Relaxed structures: Cmcm BaZnOS(010) on F-43m GaAs(100)

4 cells of BaZnOS(010) on 6 of GaAs(100), with [100] along [01-1]; the film is strained by +1.6% and −1.7% in the plane and −0.2% along its normal. The learned potential PET-MAD placed the film on the substrate, for up to three pairs of terminations. DFT then relaxed up to 6 Å on each side of the interface, with the rest of the substrate held and the rest of the film rigid, and the same atoms of each slab alone.

The interface (48 As, 24 Ba, 48 Ga, 24 O, 24 S and 24 Zn atoms), relaxed in r2SCAN+rVV10:
192
Lattice="0 7.9899 0 -11.9848 -3.9949 0 0 0 53.76" pbc="T T F"
Ga -7.989 -0.001 6.887
Ga -3.994 3.994 6.887
Ga 0.001 7.989 6.887
As -7.993 -2.287 6.981
As -3.998 1.708 6.981
As -7.996 2.286 6.982
As -0.006 2.286 6.982
As -0.003 5.703 6.981
As -4.001 6.281 6.982
Ga -9.991 -2 8.489
Ga -5.997 -1.999 8.488
Ga -9.992 1.996 8.488
Ga -5.996 1.995 8.489
Ga -2.002 1.996 8.488
Ga -2.001 5.99 8.489
As -9.986 -0.004 9.936
As -5.995 -0.003 9.937
As -1.996 -0.004 9.936
As -9.99 3.992 9.937
As -5.991 3.991 9.936
As -2 3.992 9.937
Ga -7.99 0 11.344
Ga -3.995 0 11.344
Ga 0 0 11.344
Ga -7.99 3.995 11.344
Ga -3.995 3.995 11.344
Ga 0 3.995 11.344
As -7.99 -1.998 12.757
As -7.99 1.998 12.757
As -3.995 1.998 12.757
As 0 1.998 12.757
As -3.995 5.992 12.757
As 0 5.992 12.757
Ga -9.987 -1.998 14.169
Ga -5.992 -1.997 14.169
Ga -9.987 1.997 14.169
Ga -5.992 1.998 14.169
Ga -1.997 1.998 14.169
Ga -1.997 5.992 14.169
As -9.987 0 15.582
As -5.992 0 15.582
As -1.997 0 15.582
As -9.987 3.995 15.582
As -5.992 3.995 15.582
As -1.997 3.995 15.582
Ga -7.99 0 16.994
Ga -3.995 0 16.994
Ga 0 0 16.994
Ga -7.99 3.995 16.994
Ga -3.995 3.995 16.994
Ga 0 3.995 16.994
As -7.99 -1.998 18.406
As -7.99 1.998 18.406
As -3.995 1.998 18.406
As 0 1.998 18.406
As -3.995 5.992 18.406
As 0 5.992 18.406
Ga -9.987 -1.998 19.819
Ga -5.992 -1.997 19.819
Ga -9.987 1.997 19.819
Ga -5.992 1.998 19.819
Ga -1.997 1.998 19.819
Ga -1.997 5.992 19.819
As -9.987 0 21.231
As -5.992 0 21.231
As -1.997 0 21.231
As -9.987 3.995 21.231
As -5.992 3.995 21.231
As -1.997 3.995 21.231
Ga 0 0.002 22.595
Ga 0 3.997 22.577
Ga -7.976 0.001 22.676
Ga -4.017 0.002 22.663
Ga -7.969 3.997 22.665
Ga -4.009 3.997 22.675
As 0.001 2.012 23.948
As 0 5.982 23.949
As -7.936 -2.003 24.104
As -7.936 2.007 24.104
As -4.052 1.991 24.101
As -4.052 6.004 24.101
Ga -10.01 -2.032 25.391
Ga -10.01 2.038 25.391
Ga -1.977 1.964 25.385
Ga -1.978 6.033 25.385
Ga -5.992 -1.994 25.667
Ga -5.993 2.002 25.667
Ga -0.005 3.997 26.664
As -1.591 0.004 26.82
As -10.393 3.998 26.829
As -9.739 0.004 26.875
As -2.256 4 26.867
As -6.14 0.004 27.204
As -5.84 4 27.204
Ga -3.793 0.003 27.588
Ga -8.186 3.999 27.587
S -8.859 -2.068 29.282
S -3.112 1.927 29.281
S -8.857 2.082 29.283
S -3.114 6.078 29.281
Ba -11.978 -2.024 30.132
Ba -11.977 2.052 30.119
Zn -8.908 0.007 30.344
Zn -3.065 4.002 30.344
Ba -5.987 -1.99 30.382
Ba -5.985 2.005 30.382
Zn -3.024 0.008 30.506
Zn -8.949 4.003 30.507
O -10.524 0.01 31.464
O -1.451 4.005 31.466
O -1.436 0.006 31.612
O -10.541 4.002 31.608
O -7.48 0.007 31.715
O -4.495 4.002 31.712
O -4.499 0.008 31.794
O -7.477 4.003 31.798
Zn -11.979 0.012 32.786
Zn -11.979 -3.988 32.919
Ba -8.986 -1.979 33.008
Zn -6.005 0.007 33.021
Ba -8.987 1.994 33.007
Ba -2.985 2.016 33.008
Zn -5.968 4.003 33.021
Ba -2.985 5.99 33.007
S -11.978 -1.954 34.075
S -11.978 1.973 34.079
S -5.986 -1.99 34.194
S -5.986 2.005 34.194
S -8.982 0.009 35.574
S -2.99 0.009 35.574
S -8.982 4.004 35.574
S -2.99 4.004 35.574
Ba -11.977 -3.988 36.697
Ba -11.977 0.007 36.697
Ba -5.985 0.007 36.697
Ba -5.985 4.002 36.697
Zn -8.98 -1.989 36.776
Zn -8.98 2.006 36.776
Zn -2.988 2.006 36.776
Zn -2.988 6.001 36.776
O -10.475 -1.996 38.057
O -7.481 -1.988 38.051
O -10.475 1.999 38.057
O -7.481 2.007 38.051
O -4.483 1.999 38.057
O -1.488 2.007 38.051
O -4.483 5.994 38.057
O -1.488 6.002 38.051
Zn -11.975 -1.99 39.329
Zn -5.983 -1.99 39.329
Zn -11.975 2.005 39.329
Zn -5.983 2.005 39.329
Ba -8.98 0.006 39.408
Ba -2.987 0.006 39.408
Ba -8.98 4.001 39.408
Ba -2.987 4.001 39.408
S -11.978 -3.987 40.531
S -11.978 0.008 40.531
S -5.985 0.008 40.531
S -5.985 4.003 40.531
S -8.982 -1.989 41.978
S -8.982 2.006 41.978
S -2.99 2.006 41.978
S -2.99 6.001 41.978
Ba -11.98 -1.986 43.125
Ba -5.988 -1.986 43.125
Ba -11.98 2.009 43.125
Ba -5.988 2.009 43.125
Zn -8.987 0.009 43.153
Zn -2.995 0.009 43.153
Zn -8.987 4.004 43.153
Zn -2.995 4.004 43.153
O -10.465 0.005 44.446
O -4.472 0.005 44.446
O -10.465 4 44.446
O -4.472 4 44.446
O -7.52 0.007 44.463
O -1.528 0.007 44.463
O -7.52 4.002 44.463
O -1.528 4.002 44.463
Ba -8.985 -1.993 45.727
Ba -8.985 2.002 45.727
Ba -2.992 2.002 45.727
Ba -2.992 5.997 45.727
Zn -11.981 -3.986 45.754
Zn -11.981 0.009 45.754
Zn -5.989 0.009 45.754
Zn -5.989 4.003 45.754
S -11.982 -1.988 46.904
S -5.989 -1.988 46.904
S -11.982 2.007 46.904
S -5.989 2.007 46.904

The strained slab of Cmcm BaZnOS(010) alone (24 Ba, 24 O, 24 S and 24 Zn atoms), relaxed in r2SCAN+rVV10:
96
Lattice="0 7.9899 0 -11.9848 -3.9949 0 0 0 30.72" pbc="T T F"
S -8.983 -1.989 6.516
S -8.983 2.006 6.514
S -2.991 2.006 6.515
S -2.991 6.001 6.515
Ba -11.979 -1.99 7.687
Ba -5.986 -1.99 7.688
Zn -8.983 0.009 7.657
Zn -2.99 0.008 7.657
Ba -11.979 2.005 7.687
Ba -5.987 2.005 7.687
Zn -8.983 4.003 7.657
Zn -2.991 4.003 7.657
O -10.512 0.008 8.96
O -7.454 0.008 8.961
O -4.519 0.008 8.961
O -1.462 0.008 8.96
O -10.512 4.003 8.96
O -7.455 4.002 8.961
O -4.519 4.003 8.96
O -1.462 4.002 8.96
Zn -11.979 -3.987 10.27
Ba -8.983 -1.989 10.284
Zn -11.979 0.008 10.27
Zn -5.987 0.008 10.27
Ba -8.983 2.006 10.284
Ba -2.99 2.006 10.284
Zn -5.987 4.003 10.27
Ba -2.99 6.001 10.284
S -11.978 -1.989 11.447
S -5.986 -1.99 11.448
S -11.979 2.006 11.448
S -5.986 2.006 11.448
S -8.981 0.009 12.869
S -2.989 0.009 12.869
S -8.981 4.004 12.869
S -2.989 4.004 12.869
Ba -11.976 -3.988 13.992
Ba -11.976 0.007 13.992
Ba -5.984 0.007 13.992
Ba -5.984 4.002 13.992
Zn -8.979 -1.989 14.072
Zn -8.979 2.006 14.072
Zn -2.987 2.006 14.072
Zn -2.987 6.001 14.072
O -7.48 -1.988 15.346
O -7.48 2.007 15.346
O -1.487 2.007 15.346
O -1.487 6.002 15.346
O -10.474 -1.996 15.352
O -10.474 1.999 15.352
O -4.482 1.999 15.352
O -4.482 5.994 15.352
Zn -11.975 -1.99 16.624
Zn -5.982 -1.99 16.624
Zn -11.975 2.005 16.624
Zn -5.982 2.005 16.624
Ba -8.979 0.006 16.703
Ba -2.986 0.006 16.703
Ba -8.979 4.001 16.703
Ba -2.986 4.001 16.703
S -11.977 -3.986 17.826
S -11.977 0.009 17.826
S -5.984 0.009 17.826
S -5.984 4.003 17.826
S -8.981 -1.988 19.273
S -8.981 2.006 19.273
S -2.989 2.006 19.273
S -2.989 6.001 19.273
Ba -11.979 -1.985 20.42
Ba -5.987 -1.985 20.42
Zn -8.986 0.009 20.448
Zn -2.994 0.009 20.448
Ba -11.979 2.01 20.42
Ba -5.987 2.01 20.42
Zn -8.986 4.004 20.448
Zn -2.994 4.004 20.448
O -10.464 0.005 21.741
O -4.471 0.005 21.741
O -10.464 4 21.741
O -4.471 4 21.741
O -7.519 0.008 21.758
O -1.527 0.008 21.758
O -7.519 4.002 21.758
O -1.527 4.002 21.758
Zn -11.98 -3.986 23.049
Ba -8.984 -1.992 23.022
Zn -11.98 0.009 23.049
Zn -5.988 0.009 23.049
Ba -8.984 2.002 23.022
Ba -2.991 2.002 23.022
Zn -5.988 4.004 23.049
Ba -2.991 5.997 23.022
S -11.981 -1.988 24.199
S -5.988 -1.988 24.199
S -11.981 2.007 24.199
S -5.988 2.007 24.199

The interface (48 As, 24 Ba, 48 Ga, 24 O, 24 S and 24 Zn atoms), relaxed in r2SCAN+rVV10:
192
Lattice="0 7.9899 0 -11.9848 -3.9949 0 0 0 56" pbc="T T F"
As -7.987 -2.018 7.121
As -11.982 1.977 7.121
As -3.993 1.977 7.121
Ga -9.488 -2.001 8.906
Ga -6.496 -2.001 8.913
Ga -10.491 1.994 8.913
Ga -5.493 1.994 8.906
Ga -2.501 1.994 8.913
Ga -1.498 5.989 8.906
As -9.986 -0.004 10.234
As -5.993 -0.001 10.232
As -1.997 -0.004 10.234
As -9.988 3.994 10.232
As -5.992 3.991 10.234
As -1.998 3.994 10.232
Ga -7.99 0.022 11.666
Ga -3.996 -0.021 11.665
Ga 0 0.022 11.666
Ga -7.991 3.974 11.665
Ga -3.995 4.017 11.666
Ga -0.001 3.974 11.665
As -7.99 -1.998 13.081
As -7.99 1.998 13.081
As -3.995 1.998 13.081
As 0 1.998 13.081
As -3.995 5.992 13.081
As 0 5.992 13.081
Ga -9.987 -1.998 14.493
Ga -5.992 -1.997 14.493
Ga -9.987 1.997 14.493
Ga -5.992 1.998 14.493
Ga -1.997 1.998 14.493
Ga -1.997 5.992 14.493
As -9.987 0 15.905
As -5.992 0 15.905
As -1.997 0 15.905
As -9.987 3.995 15.905
As -5.992 3.995 15.905
As -1.997 3.995 15.905
Ga -7.99 0 17.318
Ga -3.995 0 17.318
Ga 0 0 17.318
Ga -7.99 3.995 17.318
Ga -3.995 3.995 17.318
Ga 0 3.995 17.318
As -7.99 -1.998 18.73
As -7.99 1.998 18.73
As -3.995 1.998 18.73
As 0 1.998 18.73
As -3.995 5.992 18.73
As 0 5.992 18.73
Ga -9.987 -1.998 20.143
Ga -5.992 -1.997 20.143
Ga -9.987 1.997 20.143
Ga -5.992 1.998 20.143
Ga -1.997 1.998 20.143
Ga -1.997 5.992 20.143
As -9.987 0 21.555
As -5.992 0 21.555
As -1.997 0 21.555
As -9.987 3.995 21.555
As -5.992 3.995 21.555
As -1.997 3.995 21.555
Ga -7.99 0 22.967
Ga -3.995 0 22.967
Ga 0 0 22.967
Ga -7.99 3.995 22.967
Ga -3.995 3.995 22.967
Ga 0 3.995 22.967
As -11.969 -1.991 24.366
As -8.037 -1.99 24.377
As -8.069 1.991 24.391
As -3.989 1.993 24.363
As -3.946 5.992 24.406
As -0.051 5.981 24.367
Ga -6 -1.988 25.708
Ga -6.016 1.995 25.705
Ga -10.107 1.973 25.823
Ga -1.987 1.956 25.759
Ga -10.01 -1.944 25.853
Ga -1.955 5.949 25.906
As -6.04 0.02 27.136
As -6.097 3.987 27.079
As -10.17 3.991 27.171
As -1.891 0.038 27.295
As -10.036 0.052 27.323
As -1.882 3.856 27.28
Ga -4.012 -0.422 28.304
Ga -4.045 4.214 28.273
Ga -8.149 4.072 28.442
Ga -7.948 0.015 28.661
Ga -11.931 -3.272 28.783
Ga -11.899 -0.781 28.783
As -8.432 -2.015 29.869
As -7.968 2.166 29.936
As -3.832 5.87 29.932
S -5.976 3.141 30.644
Zn -6.164 5.82 30.612
S -0.035 7.94 31.04
S -0.011 3.896 31.058
S -5.902 -0.143 31.705
Zn -11.937 1.909 32.346
Zn -0.016 1.913 32.379
Ba -8.885 -0.123 32.51
Ba -3.081 3.934 32.481
Ba -8.919 4.001 32.515
Ba -3.024 -0.18 32.565
Zn -5.98 1.908 32.576
O -10.475 1.932 33.642
O -1.521 1.918 33.646
O -10.573 -2.091 33.722
O -1.415 5.859 33.656
O -7.502 2.049 33.769
O -4.451 2.06 33.757
O -4.344 5.734 33.824
O -7.591 -2.179 33.859
Ba -5.989 -0.311 34.94
Zn -8.995 1.937 35.02
Zn -2.977 1.931 35.032
Zn -9.049 -2.111 35.079
Ba -11.962 -0.099 35.087
Ba -11.983 3.897 35.099
Ba -5.99 3.979 35.098
Zn -2.916 5.826 35.071
S -9.01 -0.067 36.191
S -2.966 -0.1 36.164
S -9.08 3.882 36.271
S -2.888 3.865 36.288
S -11.979 -2.103 37.661
S -11.979 1.892 37.661
S -5.986 1.892 37.661
S -5.986 5.887 37.661
Ba -8.982 -2.104 38.785
Ba -8.982 1.891 38.785
Ba -2.989 1.891 38.785
Ba -2.989 5.886 38.785
Zn -11.977 -0.105 38.864
Zn -5.984 -0.105 38.864
Zn -11.977 3.89 38.864
Zn -5.984 3.89 38.864
O -10.477 -0.104 40.139
O -7.479 -0.112 40.145
O -4.485 -0.104 40.139
O -1.487 -0.112 40.145
O -10.477 3.891 40.139
O -7.479 3.883 40.145
O -4.485 3.891 40.139
O -1.487 3.883 40.145
Zn -8.98 -0.106 41.416
Zn -2.987 -0.106 41.416
Zn -8.98 3.889 41.416
Zn -2.987 3.889 41.416
Ba -11.976 -2.106 41.496
Ba -11.976 1.889 41.496
Ba -5.984 1.889 41.496
Ba -5.984 5.884 41.496
S -8.982 -2.103 42.619
S -8.982 1.892 42.619
S -2.99 1.892 42.619
S -2.99 5.887 42.619
S -11.979 -0.105 44.066
S -5.986 -0.105 44.066
S -11.979 3.89 44.066
S -5.986 3.89 44.066
Ba -8.984 -0.102 45.212
Ba -2.992 -0.102 45.212
Zn -5.992 1.893 45.241
Zn 0.001 1.893 45.241
Ba -8.984 3.893 45.212
Ba -2.992 3.893 45.212
Zn -5.992 5.888 45.241
Zn 0.001 5.888 45.241
O -7.469 -2.107 46.534
O -7.469 1.888 46.534
O -1.476 1.888 46.534
O -1.476 5.883 46.534
O -10.517 -2.104 46.551
O -10.517 1.891 46.551
O -4.524 1.891 46.551
O -4.524 5.886 46.551
Zn -8.985 -2.103 47.842
Ba -11.981 -0.109 47.814
Ba -5.989 -0.109 47.814
Zn -8.985 1.892 47.842
Zn -2.993 1.892 47.842
Ba -11.981 3.886 47.814
Ba -5.989 3.886 47.814
Zn -2.993 5.887 47.842
S -8.986 -0.104 48.992
S -2.994 -0.104 48.992
S -8.986 3.891 48.992
S -2.994 3.891 48.992
